Relaxed structures: Cmcm Nb2B3(010) on P63/mmc Ru(0001)

3 cells of Nb2B3(010) on 5 of Ru(0001), with [101] along [1-100]; the film is strained by +4.5% and −2.4% in the plane and −0.3% along its normal. The learned potential PET-MAD placed the film on the substrate, for up to three pairs of terminations. DFT then relaxed up to 6 Å on each side of the interface, with the rest of the substrate held and the rest of the film rigid, and the same atoms of each slab alone.

The interface (36 B, 24 Nb and 30 Ru atoms), relaxed in r2SCAN+rVV10:
90
Lattice="0 4.6751 0 -6.7479 -2.3375 0 0 0 44.8" pbc="T T F"
Ru -6.747 -0.78 7.274
Ru -4.048 -0.78 7.274
Ru -5.397 1.557 7.274
Ru -2.698 1.557 7.274
Ru -1.349 3.895 7.274
Ru -5.398 -1.558 9.326
Ru -4.049 0.779 9.326
Ru -1.349 0.779 9.326
Ru -2.699 3.117 9.326
Ru 0 3.117 9.326
Ru -4.049 -0.78 11.478
Ru -5.399 1.557 11.478
Ru -2.7 1.557 11.478
Ru -0.001 1.557 11.478
Ru -1.35 3.895 11.478
Ru -5.42 -1.578 13.629
Ru -6.736 0.76 13.631
Ru -4.079 0.774 13.606
Ru -1.328 0.774 13.604
Ru -2.702 3.129 13.612
Ru -2.702 1.535 15.623
Ru -4.103 -0.788 15.713
Ru -1.299 3.888 15.716
Ru -6.726 -0.772 15.824
Ru -5.428 1.564 15.816
Ru -2.705 3.071 17.623
Ru -3.984 0.74 17.772
Ru -1.435 0.736 17.773
Ru -5.268 -1.562 18.131
Ru -0.15 3.109 18.167
Nb -4.969 0.897 20.096
Nb -0.425 0.91 20.093
Nb -2.703 3.295 20.07
B -4.94 -1.441 20.868
B -2.696 0.92 20.922
B -0.456 3.239 20.862
B -6.074 -0.265 21.804
B -1.571 -0.254 21.8
B -3.819 2.081 21.787
Nb -3.829 -0.253 22.71
Nb -6.071 2.079 22.71
Nb -1.566 2.078 22.706
B -6.073 -0.261 23.609
B -1.57 -0.261 23.607
B -3.825 2.082 23.606
B -4.949 -1.429 24.501
B -2.698 0.911 24.498
B -0.449 3.246 24.501
Nb -4.947 0.908 25.394
Nb -0.449 0.907 25.394
Nb -2.698 3.245 25.394
B -4.949 -1.43 26.294
B -2.7 0.907 26.294
B -0.45 3.245 26.294
B -6.074 -0.262 27.266
B -1.575 -0.262 27.266
B -3.824 2.076 27.266
Nb -3.824 -0.262 27.987
Nb -6.074 2.075 27.987
Nb -1.575 2.075 27.987
Nb -6.074 -0.263 29.831
Nb -1.576 -0.263 29.831
Nb -3.825 2.075 29.831
B -3.824 -0.264 30.553
B -6.074 2.074 30.553
B -1.575 2.073 30.553
B -4.948 0.907 31.525
B -0.449 0.907 31.525
B -2.699 3.244 31.525
Nb -4.947 -1.43 32.423
Nb -2.698 0.907 32.423
Nb -0.449 3.245 32.423
B -4.949 0.906 33.303
B -0.45 0.906 33.303
B -2.699 3.244 33.303
B -3.824 -0.262 34.193
B -6.073 2.075 34.193
B -1.575 2.075 34.193
Nb -6.072 -0.262 35.077
Nb -1.573 -0.262 35.077
Nb -3.822 2.075 35.077
B -3.824 -0.263 35.978
B -6.074 2.075 35.978
B -1.575 2.075 35.978
B -4.949 0.903 36.935
B -0.45 0.903 36.935
B -2.7 3.24 36.935
Nb -4.948 -1.433 37.62
Nb -2.699 0.905 37.62
Nb -0.449 3.242 37.62

The strained slab of Cmcm Nb2B3(010) alone (36 B and 24 Nb atoms), relaxed in r2SCAN+rVV10:
60
Lattice="0 4.6751 0 -6.7479 -2.3375 0 0 0 30.72" pbc="T T F"
Nb -4.952 0.858 6.609
Nb -0.453 0.858 6.609
Nb -2.702 3.196 6.609
B -4.952 -1.479 7.295
B -2.702 0.858 7.295
B -0.453 3.196 7.295
B -6.076 -0.31 8.221
B -1.578 -0.31 8.221
B -3.827 2.027 8.221
Nb -3.827 -0.31 9.157
Nb -6.076 2.027 9.157
Nb -1.578 2.027 9.157
B -6.076 -0.31 10.053
B -1.578 -0.31 10.053
B -3.827 2.027 10.053
B -4.952 -1.479 10.947
B -2.702 0.858 10.947
B -0.453 3.196 10.947
Nb -4.951 0.858 11.845
Nb -0.453 0.858 11.845
Nb -2.702 3.196 11.845
B -4.953 -1.479 12.745
B -2.704 0.858 12.745
B -0.454 3.196 12.745
B -6.078 -0.311 13.717
B -1.579 -0.311 13.717
B -3.828 2.027 13.717
Nb -3.828 -0.311 14.438
Nb -6.078 2.026 14.438
Nb -1.579 2.026 14.438
Nb -6.078 -0.312 16.282
Nb -1.58 -0.312 16.282
Nb -3.829 2.026 16.282
B -3.828 -0.313 17.004
B -6.077 2.024 17.004
B -1.579 2.024 17.004
B -4.952 0.858 17.976
B -0.453 0.858 17.976
B -2.703 3.195 17.976
Nb -4.951 -1.479 18.874
Nb -2.702 0.858 18.874
Nb -0.452 3.196 18.874
B -4.953 0.857 19.754
B -0.454 0.857 19.754
B -2.703 3.195 19.754
B -3.828 -0.311 20.645
B -6.077 2.026 20.645
B -1.579 2.027 20.645
Nb -6.076 -0.311 21.528
Nb -1.577 -0.311 21.528
Nb -3.826 2.026 21.528
B -3.828 -0.312 22.429
B -6.078 2.026 22.429
B -1.579 2.026 22.429
B -4.953 0.854 23.386
B -0.454 0.854 23.386
B -2.704 3.191 23.386
Nb -4.952 -1.482 24.071
Nb -2.703 0.856 24.071
Nb -0.453 3.193 24.071
